Relaxed structures from a DFT study of the etch step (*O)Si(OH)3 + H2O(g) + H2O(g) → *OH + H2O(g) + Si(OH)4(g) (H2O breaking the last Si-O back bond, with a second H2O as the proton's relay; once the site has reacted with 1 H2O) on α-quartz SiO2(0001) with 9.7 geminal silanols per nm²

They can include metastable forms, forms that only their symmetry keeps from distorting, and reference structures, such as a clean host or a free molecule. Many lattices were held, and may come from another functional. Learned potentials proposed many of the starting structures, and made any amorphous part.

A slab (34 H, 87 O and 35 Si atoms), relaxed in r2SCAN+rVV10 with the first 56 atoms held:
156
Lattice="12.8783 0 0 -6.4392 11.153 0 0 0 27.5" pbc="T T F"
O 4.898 0.035 6
H 0.004 0.703 6.009
O 0.299 1.628 6
H 8.283 2.296 6.009
O 8.578 3.221 6
H 3.683 3.89 6.009
O 3.978 4.815 6
H -0.916 5.483 6.009
O -0.621 6.408 6
H 7.363 7.076 6.009
O 7.658 8.001 6
H 2.764 8.669 6.009
O 3.058 9.595 6
H -1.836 10.263 6.009
H 6.634 0.006 6.192
H 2.035 1.599 6.192
H 10.314 3.192 6.192
H 5.714 4.786 6.192
H 1.115 6.379 6.192
H -3.484 7.972 6.192
H 4.794 9.565 6.192
O 7.541 0.274 6.441
O 2.942 1.867 6.441
O -1.658 3.46 6.441
O 6.621 5.053 6.441
O 2.022 6.647 6.441
O -2.578 8.24 6.441
O 5.701 9.833 6.441
Si 4.106 0.968 7.098
Si -0.493 2.562 7.098
Si 7.786 4.155 7.098
Si 3.187 5.748 7.098
Si -1.413 7.341 7.098
Si 6.866 8.935 7.098
Si 2.267 10.528 7.098
O 9.677 0.513 7.697
O 5.077 2.107 7.697
O 0.478 3.7 7.697
O 8.757 5.293 7.697
O 4.157 6.887 7.697
O -0.442 8.48 7.697
O -5.042 10.073 7.697
O -0.869 1.538 8.291
O 7.41 3.131 8.291
O 2.81 4.724 8.291
O -1.789 6.317 8.291
O 6.49 7.911 8.291
O 1.891 9.504 8.291
O -2.709 11.097 8.291
Si 10.744 0.739 8.89
Si 6.144 2.333 8.89
Si 1.545 3.926 8.89
Si -3.054 5.519 8.89
Si 5.225 7.113 8.89
Si 0.625 8.706 8.89
Si -3.974 10.299 8.89
O 4.807 10.463 9.442
O 6.603 0.906 9.489
O 2.049 2.535 9.541
O 10.315 4.112 9.508
O 5.714 5.696 9.474
O 1.08 7.277 9.461
O -3.504 8.885 9.493
O 1.786 0.002 10.077
O 10.08 1.572 10.1
O 5.478 3.165 10.102
O 0.872 4.775 10.102
O 9.125 6.369 10.089
O 4.477 7.922 10.058
O -0.059 9.532 10.1
Si 4.43 9.426 10.621
Si 1.76 1.472 10.738
Si 10.035 3.065 10.709
Si 5.443 4.664 10.685
Si 0.859 6.273 10.703
Si -3.756 7.862 10.72
Si -0.149 11.028 10.695
O 2.938 9.716 11.162
O 4.834 0.071 11.349
O 0.28 1.725 11.347
O 8.565 3.259 11.347
O 3.992 4.862 11.364
O -0.532 6.486 11.489
O 7.703 8.149 11.452
O 6.585 4.915 11.799
O 2.056 6.571 11.751
O -2.556 8.065 11.776
O 5.47 9.573 11.826
O 7.391 0.109 11.863
O 2.862 1.635 11.92
O -1.728 3.288 11.868
Si 3.318 5.859 12.44
Si 2.314 10.579 12.37
Si -0.42 2.593 12.506
Si 7.858 4.191 12.463
Si 6.873 9.106 12.47
Si 4.131 0.866 12.579
Si -1.317 7.418 12.561
O -5.283 10.497 12.826
O 9.808 0.546 12.863
O 4.427 6.91 12.949
O 8.947 5.258 12.989
H -4.332 10.447 13.029
O 0.655 3.647 13.086
O 5.201 1.908 13.186
O -0.316 8.533 13.174
O 7.377 3.338 13.739
O 2.799 5.066 13.746
O 2.04 9.639 13.652
O -2.803 10.986 13.709
O -0.897 1.704 13.798
O -1.794 6.534 13.833
O 6.491 8.297 13.84
Si 10.664 0.821 14.204
Si 1.616 4.128 14.298
Si -3.006 5.564 14.283
Si 5.303 7.28 14.264
O -3.601 8.867 14.345
Si 0.794 8.853 14.314
Si 6.175 2.446 14.358
O -2.2 4.304 14.916
O 6.095 6.03 14.932
H -3.862 8.081 14.852
O 2.488 2.973 15.028
O 1.48 7.554 14.998
O 4.864 10.702 14.952
H 10.24 3.445 15.107
H 5.679 5.159 15.125
H 4.455 9.823 15.088
H -5.53 9.922 15.118
O 7.016 1.32 15.165
O 9.79 1.768 15.213
H -0.297 4.795 15.234
H 1.043 6.693 15.166
Si -3.157 10.261 15.187
H 6.748 0.378 15.292
H 8.818 1.611 15.251
H 4.331 3.241 15.316
O 5.289 3.445 15.304
O 0.659 4.977 15.323
H 7.972 6.176 15.311
H 3.369 7.809 15.284
O 4.313 8.063 15.307
H -0.049 1.643 15.352
O 8.937 6.319 15.392
O 0.189 9.883 15.419
H 2.103 2.347 15.656
O -4.906 10.396 15.7
H -0.668 9.661 15.872
H 1.13 0.128 15.971
O 3.603 0.556 16.018
O 0.435 1.526 16.2
H -2.298 8.448 16.211
O -2.196 9.402 16.312
H 3.869 0.4 16.929
H -0.234 1.535 16.893

A slab (34 H, 87 O and 35 Si atoms), relaxed in r2SCAN+rVV10 with the first 56 atoms held:
156
Lattice="12.8783 0 0 -6.4392 11.153 0 0 0 27.5" pbc="T T F"
O 4.898 0.035 6
H 0.004 0.703 6.009
O 0.299 1.628 6
H 8.283 2.296 6.009
O 8.578 3.221 6
H 3.683 3.89 6.009
O 3.978 4.815 6
H -0.916 5.483 6.009
O -0.621 6.408 6
H 7.363 7.076 6.009
O 7.658 8.001 6
H 2.764 8.669 6.009
O 3.058 9.595 6
H -1.836 10.263 6.009
H 6.634 0.006 6.192
H 2.035 1.599 6.192
H 10.314 3.192 6.192
H 5.714 4.786 6.192
H 1.115 6.379 6.192
H -3.484 7.972 6.192
H 4.794 9.565 6.192
O 7.541 0.274 6.441
O 2.942 1.867 6.441
O -1.658 3.46 6.441
O 6.621 5.053 6.441
O 2.022 6.647 6.441
O -2.578 8.24 6.441
O 5.701 9.833 6.441
Si 4.106 0.968 7.098
Si -0.493 2.562 7.098
Si 7.786 4.155 7.098
Si 3.187 5.748 7.098
Si -1.413 7.341 7.098
Si 6.866 8.935 7.098
Si 2.267 10.528 7.098
O 9.677 0.513 7.697
O 5.077 2.107 7.697
O 0.478 3.7 7.697
O 8.757 5.293 7.697
O 4.157 6.887 7.697
O -0.442 8.48 7.697
O -5.042 10.073 7.697
O -0.869 1.538 8.291
O 7.41 3.131 8.291
O 2.81 4.724 8.291
O -1.789 6.317 8.291
O 6.49 7.911 8.291
O 1.891 9.504 8.291
O -2.709 11.097 8.291
Si 10.744 0.739 8.89
Si 6.144 2.333 8.89
Si 1.545 3.926 8.89
Si -3.054 5.519 8.89
Si 5.225 7.113 8.89
Si 0.625 8.706 8.89
Si -3.974 10.299 8.89
O 6.695 0.919 9.439
O 2.016 2.517 9.521
O 10.287 4.099 9.488
O 5.686 5.684 9.479
O 1.098 7.302 9.529
O -3.49 8.883 9.482
O 4.8 10.474 9.475
O 10.045 1.566 10.087
O 5.475 3.15 10.11
O 0.85 4.774 10.085
O 9.146 6.371 10.1
O 4.532 7.939 10.089
O -0.077 9.546 10.076
O -4.663 11.132 10.09
Si -0.111 11.053 10.635
Si 1.711 1.464 10.716
Si 9.988 3.059 10.689
Si 5.413 4.654 10.691
Si 0.82 6.252 10.729
Si -3.76 7.87 10.712
Si 4.474 9.44 10.674
O 4.844 0.218 11.16
O 0.229 1.669 11.333
O 8.523 3.268 11.339
O 2.985 9.682 11.257
O 3.955 4.831 11.361
O -0.615 6.477 11.441
O 7.691 8.149 11.42
O 7.385 0.083 11.848
O -1.772 3.287 11.832
O 6.545 4.914 11.818
O -2.607 8.111 11.82
O 2.816 1.666 11.885
O 1.961 6.44 11.866
O 5.55 9.641 11.855
Si 4.152 0.937 12.426
Si 2.294 10.562 12.421
Si -0.479 2.572 12.471
Si 7.832 4.197 12.467
Si 3.251 5.724 12.511
Si -1.343 7.421 12.541
Si 6.904 9.055 12.517
O 9.763 0.541 12.923
O 0.592 3.663 12.981
O 8.915 5.265 12.998
O 4.317 6.802 13.049
O 5.147 2.016 13.098
O -0.287 8.497 13.112
O -5.118 10.311 13.053
H -4.141 10.27 13.195
O -2.629 10.917 13.487
O 1.965 9.658 13.716
O -0.941 1.723 13.769
O 7.352 3.344 13.751
O 2.811 4.821 13.788
O -1.854 6.592 13.832
O 6.477 8.142 13.785
Si 10.628 0.894 14.243
Si 6.136 2.437 14.305
Si 1.514 3.981 14.272
Si -3.049 5.608 14.293
Si 5.256 7.23 14.299
Si 0.738 8.804 14.329
H -2.562 11.076 14.457
H -5.256 10.987 14.777
O 6.935 1.241 15.041
O 2.137 2.682 15.017
O -2.235 4.372 14.95
O 6.017 6 15.039
O 1.439 7.514 15.013
H 10.217 3.503 15.138
H 1.024 6.631 15.135
H 4.457 9.878 15.137
O 4.783 10.801 15.077
H 8.778 1.675 15.236
H 1.577 1.887 15.225
O 9.735 1.875 15.199
H -0.341 4.764 15.231
H 5.615 5.124 15.21
H 6.586 0.353 15.276
H 4.283 3.227 15.253
O 5.24 3.364 15.323
O 0.621 4.94 15.259
H 7.906 6.225 15.289
H 3.368 7.879 15.299
O 4.314 8.121 15.303
O 8.87 6.369 15.377
O 0.039 9.776 15.434
H -3.757 8.066 15.498
O -3.567 9.028 15.458
O 1.004 0.317 15.613
H 0.036 0.205 15.669
O 3.883 0.146 16.139
H -0.44 9.415 16.206
H 3.318 0.9 16.343
Si -3.08 9.854 16.749
O -1.725 9.205 17.42
H -5.032 10.285 17.622
O -4.165 10.012 17.943
H -1.836 8.586 18.145

A slab (34 H, 87 O and 35 Si atoms), relaxed in r2SCAN+rVV10 with the first 56 atoms held:
156
Lattice="12.8783 0 0 -6.4392 11.153 0 0 0 27.5" pbc="T T F"
O 4.898 0.035 6
H 0.004 0.703 6.009
O 0.299 1.628 6
H 8.283 2.296 6.009
O 8.578 3.221 6
H 3.683 3.89 6.009
O 3.978 4.815 6
H -0.916 5.483 6.009
O -0.621 6.408 6
H 7.363 7.076 6.009
O 7.658 8.001 6
H 2.764 8.669 6.009
O 3.058 9.595 6
H -1.836 10.263 6.009
H 6.634 0.006 6.192
H 2.035 1.599 6.192
H 10.314 3.192 6.192
H 5.714 4.786 6.192
H 1.115 6.379 6.192
H -3.484 7.972 6.192
H 4.794 9.565 6.192
O 7.541 0.274 6.441
O 2.942 1.867 6.441
O -1.658 3.46 6.441
O 6.621 5.053 6.441
O 2.022 6.647 6.441
O -2.578 8.24 6.441
O 5.701 9.833 6.441
Si 4.106 0.968 7.098
Si -0.493 2.562 7.098
Si 7.786 4.155 7.098
Si 3.187 5.748 7.098
Si -1.413 7.341 7.098
Si 6.866 8.935 7.098
Si 2.267 10.528 7.098
O 9.677 0.513 7.697
O 5.077 2.107 7.697
O 0.478 3.7 7.697
O 8.757 5.293 7.697
O 4.157 6.887 7.697
O -0.442 8.48 7.697
O -5.042 10.073 7.697
O -0.869 1.538 8.291
O 7.41 3.131 8.291
O 2.81 4.724 8.291
O -1.789 6.317 8.291
O 6.49 7.911 8.291
O 1.891 9.504 8.291
O -2.709 11.097 8.291
Si 10.744 0.739 8.89
Si 6.144 2.333 8.89
Si 1.545 3.926 8.89
Si -3.054 5.519 8.89
Si 5.225 7.113 8.89
Si 0.625 8.706 8.89
Si -3.974 10.299 8.89
O 6.624 0.905 9.464
O 2.041 2.533 9.544
O 10.331 4.106 9.476
O 5.683 5.692 9.496
O 1.129 7.304 9.502
O -3.502 8.879 9.484
O 4.792 10.469 9.464
O 10.041 1.573 10.079
O 5.482 3.155 10.111
O 0.846 4.777 10.076
O 9.146 6.364 10.102
O 4.489 7.935 10.065
O -0.08 9.543 10.087
O -4.643 11.148 10.086
Si 4.425 9.432 10.647
Si 1.739 1.47 10.734
Si 10.002 3.07 10.673
Si 5.408 4.654 10.704
Si 0.838 6.261 10.701
Si -3.784 7.864 10.709
Si -0.13 11.043 10.678
O 2.944 9.703 11.23
O 4.858 0.153 11.331
O 0.249 1.684 11.324
O 8.532 3.34 11.272
O 3.942 4.801 11.368
O -0.613 6.517 11.364
O 7.65 8.116 11.392
O 7.4 0.128 11.847
O 6.532 4.92 11.837
O 1.969 6.441 11.847
O -2.636 8.116 11.829
O 5.479 9.608 11.843
O 2.833 1.653 11.928
O -1.786 3.257 11.85
Si 7.845 4.212 12.447
Si 2.306 10.605 12.411
Si -0.477 2.553 12.472
Si 3.243 5.708 12.513
Si -1.322 7.443 12.483
Si 6.859 9.056 12.464
Si 4.146 0.938 12.55
O 9.794 0.574 12.893
O -5.194 10.362 12.879
O 0.557 3.681 12.979
O 8.899 5.294 13.015
O 4.348 6.756 13.033
O -0.268 8.532 13.04
H -4.247 10.346 13.084
O 5.128 2.001 13.257
O 7.418 3.264 13.668
O 1.986 9.706 13.713
O -2.739 10.991 13.671
O -0.889 1.682 13.775
O 2.765 4.829 13.792
O -1.773 6.572 13.764
O 6.466 8.184 13.773
Si 10.644 0.908 14.233
Si 1.438 4.043 14.276
Si -3.055 5.727 14.275
Si 5.278 7.215 14.276
Si 0.775 8.791 14.263
Si 6.242 2.411 14.368
O 1.542 7.477 14.823
O 7.093 1.181 15.003
O 6.107 6.048 15.032
H 4.284 9.843 14.956
O 1.95 2.775 15.143
O -2.355 4.509 15.078
H 1.072 6.646 15.063
O 4.641 10.747 15.069
H 1.64 1.84 15.153
O 9.79 1.934 15.174
H 10.145 3.603 15.158
O 0.569 5.047 15.235
H 5.802 5.128 15.214
H 7.987 6.571 15.213
O 8.948 6.746 15.21
H 3.356 7.812 15.24
H 8.843 1.692 15.261
H -0.395 4.882 15.259
O 4.301 8.069 15.279
Si -3.011 10.82 15.282
H 6.66 0.387 15.368
O 5.605 3.456 15.443
O 0.034 9.627 15.442
H -3.25 8.493 15.46
O 1.941 0.188 15.625
O -2.713 9.276 15.69
H -0.863 9.338 15.698
O 4.539 0.578 16.036
H 4.917 3.209 16.097
H -5.17 10.76 16.102
H 5.791 10.304 16.294
H 2.869 2.905 16.55
H 4.208 1.191 16.718
H 6.536 9.071 16.844
O 6.548 10.033 16.858
O 3.629 2.836 17.179
H 3.389 3.291 17.991

A slab (34 H, 87 O and 35 Si atoms), relaxed in r2SCAN+rVV10 with the first 56 atoms held:
156
Lattice="12.8783 0 0 -6.4392 11.153 0 0 0 27.5" pbc="T T F"
O 4.898 0.035 6
H 0.004 0.703 6.009
O 0.299 1.628 6
H 8.283 2.296 6.009
O 8.578 3.221 6
H 3.683 3.89 6.009
O 3.978 4.815 6
H -0.916 5.483 6.009
O -0.621 6.408 6
H 7.363 7.076 6.009
O 7.658 8.001 6
H 2.764 8.669 6.009
O 3.058 9.595 6
H -1.836 10.263 6.009
H 6.634 0.006 6.192
H 2.035 1.599 6.192
H 10.314 3.192 6.192
H 5.714 4.786 6.192
H 1.115 6.379 6.192
H -3.484 7.972 6.192
H 4.794 9.565 6.192
O 7.541 0.274 6.441
O 2.942 1.867 6.441
O -1.658 3.46 6.441
O 6.621 5.053 6.441
O 2.022 6.647 6.441
O -2.578 8.24 6.441
O 5.701 9.833 6.441
Si 4.106 0.968 7.098
Si -0.493 2.562 7.098
Si 7.786 4.155 7.098
Si 3.187 5.748 7.098
Si -1.413 7.341 7.098
Si 6.866 8.935 7.098
Si 2.267 10.528 7.098
O 9.677 0.513 7.697
O 5.077 2.107 7.697
O 0.478 3.7 7.697
O 8.757 5.293 7.697
O 4.157 6.887 7.697
O -0.442 8.48 7.697
O -5.042 10.073 7.697
O -0.869 1.538 8.291
O 7.41 3.131 8.291
O 2.81 4.724 8.291
O -1.789 6.317 8.291
O 6.49 7.911 8.291
O 1.891 9.504 8.291
O -2.709 11.097 8.291
Si 10.744 0.739 8.89
Si 6.144 2.333 8.89
Si 1.545 3.926 8.89
Si -3.054 5.519 8.89
Si 5.225 7.113 8.89
Si 0.625 8.706 8.89
Si -3.974 10.299 8.89
O 6.643 0.911 9.459
O 2.045 2.527 9.526
O 10.319 4.101 9.47
O 5.688 5.696 9.505
O 1.119 7.3 9.5
O -3.5 8.879 9.484
O 4.782 10.468 9.47
O 10.043 1.571 10.081
O 5.473 3.156 10.107
O 0.848 4.772 10.08
O 9.146 6.36 10.102
O 4.487 7.934 10.064
O -0.067 9.55 10.09
O -4.638 11.142 10.097
Si 1.743 1.476 10.722
Si 9.995 3.069 10.671
Si 5.404 4.653 10.709
Si 0.831 6.259 10.703
Si -3.783 7.858 10.704
Si 4.423 9.428 10.655
Si -0.101 11.052 10.679
O 4.883 0.177 11.319
O 0.256 1.694 11.317
O 8.527 3.323 11.281
O 2.95 9.682 11.261
O 3.939 4.817 11.37
O -0.624 6.507 11.362
O 7.648 8.11 11.38
O 7.433 0.14 11.843
O -1.781 3.275 11.833
O 1.96 6.449 11.848
O -2.645 8.109 11.834
O 5.496 9.605 11.835
O 2.838 1.663 11.912
O 6.524 4.895 11.85
Si 2.323 10.603 12.438
Si 4.158 0.958 12.531
Si -0.468 2.584 12.453
Si 7.837 4.186 12.462
Si 3.241 5.727 12.514
Si -1.334 7.425 12.487
Si 6.848 9.014 12.467
O 9.84 0.542 12.922
O 0.571 3.717 12.944
O -5.168 10.288 12.947
H -4.199 10.276 12.921
O 8.888 5.277 13.017
O 4.334 6.781 13.043
O -0.283 8.518 13.039
O 5.124 2.02 13.254
O -2.732 10.992 13.625
O 7.426 3.239 13.69
O 1.951 9.725 13.74
O -0.858 1.729 13.766
O 2.766 4.854 13.798
O -1.786 6.548 13.764
O 6.465 8.148 13.772
Si 10.745 0.846 14.243
Si 1.439 4.056 14.257
Si -3.062 5.695 14.279
Si 5.268 7.202 14.303
Si 0.739 8.802 14.273
Si 6.233 2.398 14.385
O 1.507 7.499 14.855
O 4.975 10.712 14.935
H -5.369 10.875 14.93
O 7.042 1.145 15.019
O 6.093 6.013 15.023
H 1.63 1.863 15.145
O 1.969 2.784 15.108
O -2.351 4.46 15.053
H 1.044 6.66 15.077
H 4.55 9.856 15.131
O 9.849 1.788 15.238
H 10.151 3.561 15.163
O 0.564 5.04 15.232
H 5.783 5.098 15.217
O 8.947 6.696 15.235
H 3.355 7.854 15.241
Si -3.128 10.819 15.206
H 6.608 0.329 15.333
H 8.898 1.564 15.273
H -0.396 4.86 15.264
H 7.985 6.523 15.252
O 4.309 8.05 15.323
O -0.046 9.638 15.429
O 1.763 0.137 15.471
O 5.598 3.44 15.46
H -3.351 8.484 15.463
O -2.816 9.284 15.635
H -0.957 9.355 15.64
O 4.293 0.644 16.023
H 4.879 3.214 16.084
H 2.842 3.156 16.517
H 4.195 0.686 17.012
O 3.495 3.374 17.227
H 3.316 4.284 17.488
H 3.645 1.977 18.374
O 3.889 1.058 18.6
H 3.09 0.651 18.95

A slab (34 H, 87 O and 35 Si atoms), relaxed in r2SCAN+rVV10 with the first 56 atoms held:
156
Lattice="12.8783 0 0 -6.4392 11.153 0 0 0 27.5" pbc="T T F"
O 4.898 0.035 6
H 0.004 0.703 6.009
O 0.299 1.628 6
H 8.283 2.296 6.009
O 8.578 3.221 6
H 3.683 3.89 6.009
O 3.978 4.815 6
H -0.916 5.483 6.009
O -0.621 6.408 6
H 7.363 7.076 6.009
O 7.658 8.001 6
H 2.764 8.669 6.009
O 3.058 9.595 6
H -1.836 10.263 6.009
H 6.634 0.006 6.192
H 2.035 1.599 6.192
H 10.314 3.192 6.192
H 5.714 4.786 6.192
H 1.115 6.379 6.192
H -3.484 7.972 6.192
H 4.794 9.565 6.192
O 7.541 0.274 6.441
O 2.942 1.867 6.441
O -1.658 3.46 6.441
O 6.621 5.053 6.441
O 2.022 6.647 6.441
O -2.578 8.24 6.441
O 5.701 9.833 6.441
Si 4.106 0.968 7.098
Si -0.493 2.562 7.098
Si 7.786 4.155 7.098
Si 3.187 5.748 7.098
Si -1.413 7.341 7.098
Si 6.866 8.935 7.098
Si 2.267 10.528 7.098
O 9.677 0.513 7.697
O 5.077 2.107 7.697
O 0.478 3.7 7.697
O 8.757 5.293 7.697
O 4.157 6.887 7.697
O -0.442 8.48 7.697
O -5.042 10.073 7.697
O -0.869 1.538 8.291
O 7.41 3.131 8.291
O 2.81 4.724 8.291
O -1.789 6.317 8.291
O 6.49 7.911 8.291
O 1.891 9.504 8.291
O -2.709 11.097 8.291
Si 10.744 0.739 8.89
Si 6.144 2.333 8.89
Si 1.545 3.926 8.89
Si -3.054 5.519 8.89
Si 5.225 7.113 8.89
Si 0.625 8.706 8.89
Si -3.974 10.299 8.89
O 6.622 0.905 9.466
O 2.042 2.534 9.545
O 10.33 4.106 9.477
O 5.684 5.692 9.497
O 1.13 7.304 9.501
O -3.5 8.88 9.485
O 4.791 10.468 9.463
O 10.041 1.572 10.079
O 5.482 3.156 10.111
O 0.845 4.777 10.076
O 9.146 6.363 10.102
O 4.488 7.935 10.065
O -0.079 9.543 10.087
O -4.643 11.149 10.085
Si 4.423 9.432 10.647
Si 1.74 1.47 10.734
Si 10.001 3.07 10.672
Si 5.408 4.654 10.705
Si 0.837 6.261 10.701
Si -3.785 7.863 10.709
Si -0.131 11.042 10.681
O 2.942 9.702 11.23
O 4.857 0.149 11.335
O 0.25 1.686 11.326
O 8.531 3.338 11.272
O 3.941 4.802 11.368
O -0.614 6.518 11.362
O 7.648 8.116 11.388
O 7.4 0.128 11.849
O 6.531 4.918 11.839
O 1.968 6.442 11.847
O -2.639 8.113 11.832
O 5.478 9.607 11.841
O 2.833 1.651 11.929
O -1.788 3.256 11.851
Si 7.845 4.208 12.448
Si 2.305 10.603 12.413
Si -0.478 2.554 12.472
Si 3.242 5.709 12.512
Si -1.324 7.44 12.483
Si 6.859 9.057 12.461
Si 4.144 0.934 12.554
O 9.795 0.57 12.897
O -5.195 10.363 12.871
O 0.551 3.685 12.98
O 8.898 5.289 13.018
O 4.348 6.757 13.033
O -0.273 8.531 13.042
H -4.251 10.346 13.089
O 5.126 1.998 13.26
O 7.419 3.258 13.667
O 1.984 9.701 13.713
O -2.745 10.992 13.676
O -0.889 1.683 13.776
O 2.763 4.83 13.79
O -1.771 6.565 13.763
O 6.469 8.184 13.77
Si 10.647 0.903 14.236
Si 1.439 4.039 14.274
Si -3.054 5.723 14.276
Si 5.281 7.215 14.274
Si 0.772 8.788 14.264
Si 6.242 2.408 14.369
O 1.54 7.472 14.821
O 7.089 1.178 15.01
O 6.109 6.046 15.027
H 4.298 9.837 14.956
H 1.63 1.834 15.142
O 1.959 2.761 15.125
O -2.355 4.505 15.08
H 1.071 6.642 15.066
O 4.648 10.745 15.072
O 9.793 1.929 15.178
H 10.144 3.598 15.161
O 0.574 5.031 15.249
H 5.803 5.128 15.21
H 7.989 6.57 15.214
O 8.95 6.742 15.212
H 3.36 7.813 15.241
H 8.847 1.686 15.267
H -0.391 4.873 15.264
O 4.305 8.07 15.277
Si -3.016 10.814 15.288
H 6.654 0.386 15.375
O 5.605 3.456 15.442
O 0.032 9.622 15.446
H -3.251 8.486 15.465
O 1.932 0.173 15.626
O -2.712 9.27 15.692
H -0.866 9.334 15.699
O 4.53 0.572 16.047
H 4.918 3.208 16.095
H -5.172 10.755 16.119
H 5.781 10.301 16.322
H 2.866 2.894 16.536
H 4.196 1.197 16.716
H 6.51 9.084 16.933
O 6.537 10.045 16.895
O 3.619 2.827 17.174
H 3.366 3.276 17.985

A slab (34 H, 87 O and 35 Si atoms), relaxed in r2SCAN+rVV10 with the first 56 atoms held:
156
Lattice="12.8783 0 0 -6.4392 11.153 0 0 0 27.5" pbc="T T F"
O 4.898 0.035 6
H 0.004 0.703 6.009
O 0.299 1.628 6
H 8.283 2.296 6.009
O 8.578 3.221 6
H 3.683 3.89 6.009
O 3.978 4.815 6
H -0.916 5.483 6.009
O -0.621 6.408 6
H 7.363 7.076 6.009
O 7.658 8.001 6
H 2.764 8.669 6.009
O 3.058 9.595 6
H -1.836 10.263 6.009
H 6.634 0.006 6.192
H 2.035 1.599 6.192
H 10.314 3.192 6.192
H 5.714 4.786 6.192
H 1.115 6.379 6.192
H -3.484 7.972 6.192
H 4.794 9.565 6.192
O 7.541 0.274 6.441
O 2.942 1.867 6.441
O -1.658 3.46 6.441
O 6.621 5.053 6.441
O 2.022 6.647 6.441
O -2.578 8.24 6.441
O 5.701 9.833 6.441
Si 4.106 0.968 7.098
Si -0.493 2.562 7.098
Si 7.786 4.155 7.098
Si 3.187 5.748 7.098
Si -1.413 7.341 7.098
Si 6.866 8.935 7.098
Si 2.267 10.528 7.098
O 9.677 0.513 7.697
O 5.077 2.107 7.697
O 0.478 3.7 7.697
O 8.757 5.293 7.697
O 4.157 6.887 7.697
O -0.442 8.48 7.697
O -5.042 10.073 7.697
O -0.869 1.538 8.291
O 7.41 3.131 8.291
O 2.81 4.724 8.291
O -1.789 6.317 8.291
O 6.49 7.911 8.291
O 1.891 9.504 8.291
O -2.709 11.097 8.291
Si 10.744 0.739 8.89
Si 6.144 2.333 8.89
Si 1.545 3.926 8.89
Si -3.054 5.519 8.89
Si 5.225 7.113 8.89
Si 0.625 8.706 8.89
Si -3.974 10.299 8.89
O 4.815 10.461 9.421
O 6.593 0.91 9.503
O 10.313 4.106 9.501
O 5.696 5.69 9.47
O 1.096 7.29 9.484
O -3.513 8.879 9.491
O 2.041 2.543 9.563
O 1.798 0.007 10.073
O 10.069 1.569 10.101
O 5.471 3.169 10.093
O 0.844 4.782 10.084
O 9.136 6.355 10.093
O 4.506 7.932 10.074
O -0.069 9.537 10.096
Si 4.453 9.443 10.617
Si 10.043 3.066 10.71
Si 5.43 4.664 10.687
Si 0.827 6.269 10.705
Si -3.797 7.849 10.705
Si -0.135 11.026 10.711
Si 1.77 1.466 10.752
O 2.969 9.728 11.17
O 4.861 0.072 11.413
O 0.295 1.66 11.384
O 8.588 3.297 11.378
O 3.976 4.848 11.366
O -0.59 6.524 11.442
O 7.613 8.052 11.362
O 6.583 4.937 11.786
O 1.996 6.508 11.799
O -2.643 8.089 11.817
O 5.512 9.656 11.806
O 7.42 0.108 11.862
O 2.881 1.654 11.927
O -1.706 3.269 11.852
Si 6.875 9.057 12.413
Si 2.337 10.577 12.385
Si -0.417 2.557 12.518
Si 7.886 4.276 12.457
Si 3.28 5.805 12.466
Si -1.342 7.462 12.531
Si 4.232 1.036 12.555
O -5.022 10.283 12.764
O 9.818 0.535 12.909
O 5.313 2.185 12.933
O 0.65 3.646 13.044
O 8.956 5.378 12.955
O 4.378 6.877 12.954
O -0.323 8.579 13.106
H -4.282 9.882 13.267
O 2.049 9.601 13.635
O -0.888 1.695 13.809
O 7.43 3.498 13.795
O 2.804 4.994 13.779
O -1.793 6.619 13.839
O 6.483 8.246 13.771
O 4.011 0.273 13.971
Si 10.654 0.897 14.246
Si 6.201 2.549 14.246
Si 5.273 7.285 14.241
Si 1.584 4.066 14.297
Si -3.039 5.693 14.279
Si 0.771 8.847 14.277
O -3.41 9.154 14.502
O 7.001 1.343 14.966
O 2.381 2.876 15.044
O -2.307 4.439 14.988
O 6.05 6.061 14.974
O 1.422 7.536 14.964
H -3.739 8.365 14.968
H 4.331 9.84 15.008
H 6.729 0.407 15.12
H 10.16 3.551 15.114
H 5.648 5.182 15.148
H 0.991 6.667 15.121
O 4.685 10.754 15.102
H 8.792 1.719 15.185
O 9.758 1.904 15.171
H 4.3 3.237 15.244
H -0.319 4.784 15.236
H 7.916 6.351 15.216
H 3.344 7.846 15.234
Si -3.13 10.609 15.17
H 2.04 1.981 15.267
O 5.258 3.426 15.257
O 0.639 4.964 15.294
O 8.873 6.546 15.309
O 4.284 8.116 15.251
O 0.206 9.907 15.369
O 2.006 0.314 15.61
H -0.651 9.855 15.851
H -5.132 11.078 16.192
H 5.799 10.461 16.344
O -2.099 10.432 16.435
O 6.515 10.338 17.018
H -4.043 7.818 17.101
H -2.545 9.881 17.108
H -4.971 9.03 17.358
O -4.055 8.719 17.452
H 6.187 10.745 17.825
